Relaxed structures: Pm-3m TmIn3(110) on Im-3m W(110)

1 cell of TmIn3(110) on 4 of W(110), with [001] along [1-10]; the film is strained by −1.9% and −1.9% in the plane and +1.8% along its normal. The learned potential PET-MAD placed the film on the substrate, for up to three pairs of terminations. DFT then relaxed up to 6 Å on each side of the interface, with the rest of the substrate held and the rest of the film rigid, and the same atoms of each slab alone.

The interface (12 In, 4 Tm and 24 W atoms), relaxed in r2SCAN+rVV10:
40
Lattice="-3.6475 2.5792 0 -3.6475 -5.1584 0 0 0 38.4" pbc="T T F"
W -5.47 -3.866 6.821
W -2.735 -3.866 6.821
W -3.647 -1.287 6.821
W -0.911 -1.287 6.821
W -3.646 -5.157 8.972
W -4.558 -2.578 8.972
W -1.822 -2.578 8.972
W -2.734 0.001 8.972
W -2.736 -3.869 11.2
W -3.647 -1.29 11.2
W -0.912 -1.29 11.2
W -1.824 1.29 11.2
W -4.56 -2.578 13.439
W -1.824 -2.578 13.448
W -2.736 0.001 13.433
W -0.001 0 13.448
W -5.469 -3.862 15.659
W -2.737 -3.867 15.712
W -3.653 -1.293 15.659
W -0.913 -1.288 15.67
W -2.737 0.002 17.765
W -4.561 -2.577 17.858
W -1.82 -2.568 17.94
W -0.008 -0.006 17.94
In -3.628 -1.251 20.11
In -1.852 1.261 20.11
In -0.917 -1.284 21.366
Tm -2.74 -3.863 21.491
In -5.475 -3.861 23.191
In -3.653 -1.284 23.191
In -2.741 -3.862 24.748
Tm -0.917 -1.283 24.791
In -5.476 -3.861 26.436
In -3.653 -1.282 26.436
Tm -2.74 -3.864 28.021
In -0.92 -1.283 28.082
In -5.448 -3.82 29.823
In -3.686 -1.324 29.822
Tm -0.921 -1.283 31.268
In -2.739 -3.864 31.475

The strained slab of Pm-3m TmIn3(110) alone (12 In and 4 Tm atoms), relaxed in r2SCAN+rVV10:
16
Lattice="-3.6475 2.5792 0 -3.6475 -5.1584 0 0 0 25.6" pbc="T T F"
In -3.645 -1.258 7.039
In -1.841 1.294 7.041
In -0.919 -1.272 8.439
Tm -2.743 -3.851 8.781
In -3.627 -1.233 10.302
In -1.857 1.271 10.303
In -2.741 -3.849 11.914
Tm -0.918 -1.27 11.981
In -5.476 -3.848 13.603
In -3.652 -1.269 13.603
Tm -2.74 -3.852 15.188
In -0.919 -1.27 15.248
In -5.448 -3.808 16.99
In -3.685 -1.311 16.989
Tm -0.921 -1.271 18.435
In -2.739 -3.851 18.642

The interface (12 In, 4 Tm and 24 W atoms), relaxed in r2SCAN+rVV10:
40
Lattice="-3.6475 2.5792 0 -3.6475 -5.1584 0 0 0 38.4" pbc="T T F"
W -5.47 -3.866 6.624
W -2.735 -3.866 6.624
W -3.647 -1.287 6.624
W -0.911 -1.287 6.624
W -3.646 -5.157 8.775
W -4.558 -2.578 8.775
W -1.822 -2.578 8.775
W -2.734 0.001 8.775
W -2.736 -3.869 11.003
W -3.647 -1.29 11.003
W -0.912 -1.29 11.003
W -1.824 1.29 11.003
W -4.561 -2.578 13.239
W -2.738 0 13.239
W -0.002 0.001 13.24
W -1.825 -2.578 13.256
W -1.827 1.291 15.445
W -2.736 -3.862 15.489
W -3.651 -1.288 15.49
W -0.918 -1.292 15.489
W -4.555 -2.566 17.637
W -2.747 -0.009 17.637
W -0.007 0.005 17.669
W -1.828 -2.576 17.77
In -3.679 -1.268 20.037
Tm -1.869 1.321 20.152
In -2.768 -3.82 21.677
In -0.969 -1.276 21.677
Tm -3.696 -1.256 23.361
In -1.87 1.322 23.389
In -2.786 -3.834 25.004
In -0.962 -1.254 25.004
In -3.698 -1.254 26.649
Tm -1.874 1.326 26.649
In -2.812 -3.867 28.354
In -0.939 -1.222 28.355
Tm -3.701 -1.26 29.895
In -1.877 1.323 30.168
In -2.825 -3.885 31.647
In -0.932 -1.207 31.648

The strained slab of Pm-3m TmIn3(110) alone (12 In and 4 Tm atoms), relaxed in r2SCAN+rVV10:
16
Lattice="-3.6475 2.5792 0 -3.6475 -5.1584 0 0 0 25.6" pbc="T T F"
In -3.703 -1.248 7.019
Tm -5.526 -3.827 7.282
In -2.766 -3.793 8.662
In -0.991 -1.283 8.662
In -5.526 -3.827 10.387
Tm -3.702 -1.248 10.447
In -2.796 -3.836 11.994
In -0.96 -1.239 11.994
Tm -5.525 -3.826 13.645
In -3.701 -1.247 13.645
In -2.815 -3.861 15.35
In -0.942 -1.215 15.351
Tm -3.704 -1.253 16.891
In -5.527 -3.828 17.164
In -2.828 -3.878 18.643
In -0.935 -1.201 18.645
